Relaxed structures: AlSb/In0.875Ga0.125As on InP0.75Sb0.25(110)

Each layer is strained to the substrate's lattice, and an alloy is one quasirandom cell.

Bulk AlSb, strained in its (110) plane (AlSb), relaxed in r2SCAN+rVV10:
{"group": "Imm2", "cell": {"a": 4.275, "b": 4.416, "c": 6.046}, "sites": [["Al", "2a", 0, 0, 0.0027], ["Sb", "2b", 0, 0.5, 0.2473]]}

Bulk In0.875Ga0.125As, strained in its (110) plane (16 As, 2 Ga and 14 In atoms), relaxed in r2SCAN+rVV10:
32
Lattice="8.5503 0 0 0 12.092 0 0 0 8.5184" pbc="T T T"
In 4.293 6.065 1.043
In 8.531 6.074 1.041
As 6.41 10.496 0.967
In 4.295 12.063 1.049
In 8.528 12.061 1.046
As 2.147 4.537 1.055
As 6.403 4.506 1.065
As 2.136 10.582 1.066
As 8.544 1.483 3.194
In 2.161 2.992 3.214
In 6.394 2.985 3.213
As 0.001 7.589 3.201
As 4.276 7.559 3.193
In 2.156 9.096 3.217
In 6.395 9.096 3.212
As 4.289 1.394 3.296
As 6.414 4.536 5.323
As 2.138 4.567 5.334
In 4.294 6.073 5.345
In 8.532 6.08 5.343
As 2.235 10.668 5.327
Ga 4.292 12.059 5.346
In 8.532 12.061 5.342
As 6.317 10.582 5.419
As 4.275 1.424 7.356
In 2.16 3 7.436
In 6.392 2.991 7.435
As 8.447 7.679 7.44
In 2.152 9.094 7.434
Ga 6.389 9.1 7.435
As 0.002 1.514 7.454
As 4.372 7.648 7.454

A superlattice of the two layers (32 Al, 32 As, 4 Ga, 28 In and 32 Sb atoms), relaxed in r2SCAN:
128
Lattice="8.5503 0 0 0 12.092 0 0 0 34.6992" pbc="T T T"
Al 4.291 0.084 1
Al 4.299 6.205 1.048
Al 8.522 6.213 1.007
Al 8.529 0.09 1.058
Sb 6.409 4.632 1.146
Sb 2.138 4.682 1.106
Sb 6.41 10.596 1.054
Sb 2.135 10.679 1.186
Sb 4.278 1.595 3.221
Sb 8.545 1.595 3.265
Al 6.412 3.144 3.335
Al 2.136 3.153 3.286
Sb 4.276 7.638 3.294
Sb 8.547 7.628 3.275
Al 6.414 9.179 3.305
Al 2.134 9.173 3.355
Al 0.002 0.127 5.485
Al 4.272 0.129 5.458
Sb 2.138 4.603 5.515
Sb 6.411 4.615 5.539
Al 0.002 6.151 5.487
Al 4.272 6.153 5.496
Sb 2.137 10.673 5.537
Sb 6.412 10.677 5.5
Sb 0 1.594 7.702
Sb 4.276 1.588 7.689
Al 2.139 3.133 7.728
Al 6.411 3.133 7.739
Sb 0 7.641 7.693
Sb 4.275 7.641 7.698
Al 2.138 9.185 7.736
Al 6.412 9.188 7.71
Al 0 0.111 9.904
Al 4.277 0.112 9.903
Sb 2.139 4.616 9.935
Sb 6.413 4.617 9.941
Al 0 6.161 9.903
Al 4.277 6.161 9.904
Sb 2.138 10.663 9.941
Sb 6.414 10.658 9.929
Sb 0.001 1.594 12.104
Sb 4.277 1.589 12.115
Sb 0.001 7.642 12.109
Sb 4.277 7.644 12.104
Al 6.414 9.186 12.15
Al 2.14 3.137 12.151
Al 6.413 3.136 12.151
Al 2.139 9.185 12.15
Al 0.001 0.11 14.301
Al 4.279 0.111 14.325
Al 0.002 6.157 14.307
Al 4.277 6.158 14.298
Sb 2.141 4.612 14.369
Sb 6.414 4.613 14.364
Sb 2.139 10.658 14.366
Sb 6.415 10.653 14.377
Sb 0.002 1.609 16.481
Sb 4.278 1.605 16.521
Sb 0.002 7.634 16.507
Sb 4.278 7.644 16.488
Al 2.14 3.143 16.604
Al 6.415 3.144 16.594
Al 2.138 9.178 16.588
Al 6.417 9.179 16.613
As 2.144 4.399 18.705
As 6.413 4.411 18.685
In 4.275 5.942 18.713
As 2.141 10.482 18.651
As 6.415 10.478 18.689
In 0.003 12.006 18.709
In 0.006 5.949 18.756
In 4.278 12.006 18.766
In 6.397 2.875 20.841
In 2.161 8.999 20.829
As 0 1.379 20.883
In 2.162 2.88 20.883
As 0.003 7.497 20.884
As 4.277 7.453 20.853
In 6.394 8.997 20.882
As 4.286 1.298 21.016
As 6.415 4.433 22.959
As 2.138 4.474 22.991
In 4.297 5.979 23.019
In 8.53 5.986 23.027
As 2.237 10.555 22.967
Ga 4.29 11.955 23.049
In 8.533 11.952 23.028
As 6.315 10.474 23.097
As 4.273 1.325 25.05
As 0.002 1.41 25.138
In 2.158 2.905 25.095
In 6.393 2.894 25.084
As 4.372 7.542 25.14
As 8.445 7.574 25.13
In 2.151 8.99 25.089
Ga 6.387 8.997 25.112
As 2.145 4.435 27.24
As 6.402 4.401 27.245
As 6.408 10.396 27.16
As 2.135 10.476 27.248
In 4.292 5.963 27.256
In 8.529 5.972 27.254
In 4.291 11.962 27.262
In 8.528 11.962 27.26
As 8.542 1.377 29.419
In 2.157 2.891 29.396
In 6.395 2.884 29.397
As 4.274 7.448 29.42
As 8.549 7.481 29.424
In 2.155 8.99 29.403
In 6.393 8.989 29.397
As 4.287 1.297 29.506
As 6.414 4.428 31.516
As 2.135 4.458 31.517
As 2.234 10.564 31.515
In 4.292 5.964 31.588
In 8.532 5.974 31.577
As 6.313 10.486 31.593
Ga 4.287 11.96 31.558
In 8.532 11.96 31.581
As 4.272 1.324 33.578
In 2.159 2.909 33.627
In 6.39 2.899 33.638
In 2.153 9.018 33.64
Ga 6.385 9.019 33.604
As 0.002 1.411 33.712
As 4.371 7.558 33.701
As 8.446 7.599 33.668
